Relaxed crystal structures

NbMn3Pd12 (P4/mmm), relaxed in r2SCAN:
{"group": "P4/mmm", "cell": {"a": 3.913, "c": 15.638}, "sites": [["Nb", "1a", 0, 0, 0], ["Mn", "1b", 0, 0, 0.5], ["Mn", "2g", 0, 0, 0.254], ["Pd", "1c", 0.5, 0.5, 0], ["Pd", "1d", 0.5, 0.5, 0.5], ["Pd", "2h", 0.5, 0.5, 0.2498], ["Pd", "4i", 0, 0.5, 0.1233], ["Pd", "4i", 0, 0.5, 0.3758]]}

NbMn3Pd12 (P4/mmm), relaxed in r2SCAN:
{"group": "P4/mmm", "cell": {"a": 5.599, "c": 7.684}, "sites": [["Nb", "1a", 0, 0, 0], ["Mn", "1c", 0.5, 0.5, 0], ["Mn", "2e", 0, 0.5, 0.5], ["Pd", "2f", 0, 0.5, 0], ["Pd", "1b", 0, 0, 0.5], ["Pd", "1d", 0.5, 0.5, 0.5], ["Pd", "8r", 0.2493, 0.2493, 0.2471]]}
